Relaxed structures: Fm-3m RbBr(100) on P63mc CdS(10-10)

6 cells of RbBr(100) on 5 of CdS(10-10), with [001] along [0001]; the film is strained by +0.9% and −1.4% in the plane and +0.3% along its normal. The learned potential PET-MAD placed the film on the substrate, for up to three pairs of terminations. DFT then relaxed up to 6 Å on each side of the interface, with the rest of the substrate held and the rest of the film rigid, and the same atoms of each slab alone.

The interface (36 Br, 60 Cd, 36 Rb and 60 S atoms), relaxed in r2SCAN+rVV10:
192
Lattice="0 6.7608 0 -20.7462 0 0 0 0 53.76" pbc="T T F"
S -18.672 4.019 7.135
S -14.522 4.019 7.135
S -10.373 4.019 7.135
S -6.224 4.019 7.135
S -2.075 4.019 7.135
Cd -18.668 6.305 7.887
Cd -14.519 6.305 7.887
Cd -10.37 6.305 7.887
Cd -6.221 6.305 7.887
Cd -2.071 6.305 7.887
Cd -16.597 3.365 8.376
Cd -12.447 3.365 8.376
Cd -8.298 3.365 8.376
Cd -4.149 3.365 8.376
Cd 0 3.365 8.376
S -16.595 0.775 8.524
S -12.446 0.775 8.524
S -8.297 0.775 8.524
S -4.147 0.775 8.524
S 0.002 0.775 8.524
S -16.597 4.176 10.841
S -12.448 4.176 10.841
S -8.298 4.176 10.841
S -4.149 4.176 10.841
S 0 4.176 10.841
Cd -16.597 6.713 10.943
Cd -12.448 6.713 10.943
Cd -8.298 6.713 10.943
Cd -4.149 6.713 10.943
Cd 0 6.713 10.943
S -18.672 0.842 12.067
S -14.522 0.842 12.067
S -10.373 0.842 12.067
S -6.224 0.842 12.067
S -2.075 0.842 12.067
Cd -18.672 3.383 12.067
Cd -14.522 3.383 12.067
Cd -10.373 3.383 12.067
Cd -6.224 3.383 12.067
Cd -2.075 3.383 12.067
Cd -18.672 0.003 14.463
Cd -14.522 0.003 14.463
Cd -10.373 0.003 14.463
Cd -6.224 0.003 14.463
Cd -2.075 0.003 14.463
S -18.672 4.223 14.463
S -14.522 4.223 14.463
S -10.373 4.223 14.463
S -6.224 4.223 14.463
S -2.075 4.223 14.463
S -16.597 0.842 15.661
S -12.448 0.842 15.661
S -8.299 0.842 15.661
S -4.149 0.842 15.661
S 0 0.842 15.661
Cd -16.597 3.383 15.661
Cd -12.448 3.383 15.661
Cd -8.299 3.383 15.661
Cd -4.149 3.383 15.661
Cd 0 3.383 15.661
Cd -16.597 0.003 18.056
Cd -12.448 0.003 18.056
Cd -8.299 0.003 18.056
Cd -4.149 0.003 18.056
Cd 0 0.003 18.056
S -16.597 4.223 18.056
S -12.448 4.223 18.056
S -8.299 4.223 18.056
S -4.149 4.223 18.056
S 0 4.223 18.056
S -18.672 0.842 19.254
S -14.522 0.842 19.254
S -10.373 0.842 19.254
S -6.224 0.842 19.254
S -2.075 0.842 19.254
Cd -18.672 3.383 19.254
Cd -14.522 3.383 19.254
Cd -10.373 3.383 19.254
Cd -6.224 3.383 19.254
Cd -2.075 3.383 19.254
Cd -18.672 0.003 21.65
Cd -14.522 0.003 21.65
Cd -10.373 0.003 21.65
Cd -6.224 0.003 21.65
Cd -2.075 0.003 21.65
S -18.672 4.223 21.65
S -14.522 4.223 21.65
S -10.373 4.223 21.65
S -6.224 4.223 21.65
S -2.075 4.223 21.65
S -16.597 0.847 22.822
S -8.294 0.832 22.822
S -4.154 0.83 22.825
Cd -16.596 3.374 22.757
Cd -8.318 3.363 22.796
Cd -4.13 3.362 22.799
S -20.735 0.805 22.863
S -12.458 0.803 22.864
Cd -12.428 3.353 22.869
Cd -0.02 3.354 22.863
S -16.591 4.268 25.149
Cd -16.593 0.091 25.248
S -8.364 4.216 25.195
S -4.078 4.209 25.202
Cd -8.287 0.032 25.255
Cd -4.164 0.026 25.259
S -12.398 4.101 25.324
S -0.047 4.107 25.316
Cd -20.69 6.686 25.296
Cd -12.496 6.68 25.295
Cd -6.224 3.089 25.656
Cd -18.61 3.028 25.852
Cd -14.581 3.026 25.883
S -10.399 0.576 26.45
S -2.048 0.573 26.445
Cd -10.288 3.034 26.359
Cd -2.145 3.032 26.36
S -18.648 0.706 26.542
S -14.537 0.695 26.544
S -6.226 0.809 26.469
Br -9.665 3.11 29.083
Br -2.685 3.114 29.097
Br -16.543 2.953 29.185
Rb -16.554 6.292 29.227
Rb -19.958 2.527 29.417
Rb -13.135 2.52 29.416
Rb -6.169 2.556 29.468
Rb -9.581 6.392 29.473
Rb -2.762 6.395 29.491
Br -20.106 5.896 29.605
Br -12.991 5.89 29.594
Br -6.169 5.895 29.709
Br -20.019 2.742 32.836
Br -13.067 2.735 32.835
Br -6.171 2.747 32.849
Rb -16.543 2.862 32.754
Rb -9.646 2.891 32.831
Rb -2.696 2.894 32.831
Br -16.542 6.246 32.786
Rb -19.975 6.128 32.91
Rb -13.107 6.121 32.904
Br -9.623 6.272 32.873
Br -2.716 6.274 32.883
Rb -6.17 6.137 32.978
Rb -20.001 2.825 36.29
Br -16.544 2.825 36.29
Rb -13.086 2.825 36.29
Br -9.628 2.825 36.29
Rb -6.171 2.825 36.29
Br -2.713 2.825 36.29
Br -20.001 6.205 36.29
Rb -16.544 6.205 36.29
Br -13.086 6.205 36.29
Rb -9.628 6.205 36.29
Br -6.171 6.205 36.29
Rb -2.713 6.205 36.29
Br -20.001 2.825 39.729
Rb -16.544 2.825 39.729
Br -13.086 2.825 39.729
Rb -9.628 2.825 39.729
Br -6.171 2.825 39.729
Rb -2.713 2.825 39.729
Rb -20.001 6.205 39.729
Br -16.544 6.205 39.729
Rb -13.086 6.205 39.729
Br -9.628 6.205 39.729
Rb -6.171 6.205 39.729
Br -2.713 6.205 39.729
Rb -19.99 2.833 43.176
Br -16.549 2.825 43.169
Rb -13.074 2.833 43.176
Br -9.633 2.825 43.169
Rb -6.159 2.833 43.176
Br -2.718 2.825 43.169
Br -20.007 6.205 43.169
Rb -16.532 6.213 43.176
Br -13.091 6.205 43.169
Rb -9.617 6.213 43.176
Br -6.176 6.205 43.169
Rb -2.701 6.213 43.176
Br -20.001 2.823 46.599
Rb -16.543 2.825 46.599
Br -13.086 2.823 46.599
Rb -9.627 2.825 46.599
Br -6.17 2.823 46.599
Rb -2.712 2.825 46.599
Rb -20.001 6.205 46.599
Br -16.544 6.204 46.599
Rb -13.085 6.205 46.599
Br -9.628 6.204 46.599
Rb -6.17 6.205 46.599
Br -2.713 6.204 46.599

The strained slab of Fm-3m RbBr(100) alone (36 Br and 36 Rb atoms), relaxed in r2SCAN+rVV10:
72
Lattice="0 6.7608 0 -20.7462 0 0 0 0 30.24" pbc="T T F"
Rb -20.007 2.845 6.539
Br -16.556 2.827 6.537
Rb -13.094 2.822 6.542
Br -9.636 2.843 6.535
Rb -6.175 2.84 6.531
Br -2.72 2.846 6.531
Br -20.017 6.219 6.54
Rb -16.555 6.202 6.541
Br -13.096 6.206 6.532
Rb -9.636 6.221 6.542
Br -6.178 6.22 6.545
Rb -2.723 6.225 6.545
Rb -9.613 2.836 9.95
Rb -2.705 2.834 9.949
Br -19.996 2.837 9.961
Rb -16.539 2.834 9.953
Br -13.076 2.837 9.964
Br -6.16 2.829 9.959
Rb -19.994 6.218 9.956
Br -16.541 6.213 9.966
Rb -13.081 6.209 9.951
Br -9.624 6.22 9.963
Rb -6.163 6.206 9.957
Br -2.707 6.215 9.962
Rb -20.001 2.831 13.4
Br -16.544 2.831 13.4
Rb -13.086 2.831 13.4
Br -9.628 2.831 13.4
Rb -6.171 2.831 13.4
Br -2.713 2.831 13.4
Br -20.001 6.212 13.4
Rb -16.544 6.212 13.4
Br -13.086 6.212 13.4
Rb -9.628 6.212 13.4
Br -6.171 6.212 13.4
Rb -2.713 6.212 13.4
Br -20.001 2.831 16.84
Rb -16.544 2.831 16.84
Br -13.086 2.831 16.84
Rb -9.628 2.831 16.84
Br -6.171 2.831 16.84
Rb -2.713 2.831 16.84
Rb -20.001 6.212 16.84
Br -16.544 6.212 16.84
Rb -13.086 6.212 16.84
Br -9.628 6.212 16.84
Rb -6.171 6.212 16.84
Br -2.713 6.212 16.84
Rb -19.99 2.839 20.287
Br -16.549 2.831 20.279
Rb -13.074 2.839 20.287
Br -9.633 2.831 20.279
Rb -6.159 2.839 20.287
Br -2.718 2.831 20.279
Br -20.007 6.211 20.279
Rb -16.532 6.219 20.287
Br -13.091 6.211 20.279
Rb -9.617 6.219 20.287
Br -6.176 6.211 20.279
Rb -2.701 6.219 20.287
Br -20.001 2.83 23.709
Rb -16.543 2.831 23.709
Br -13.086 2.83 23.709
Rb -9.627 2.831 23.709
Br -6.17 2.83 23.709
Rb -2.712 2.831 23.709
Rb -20.001 6.211 23.709
Br -16.544 6.21 23.709
Rb -13.085 6.211 23.709
Br -9.628 6.21 23.709
Rb -6.17 6.211 23.709
Br -2.713 6.21 23.709
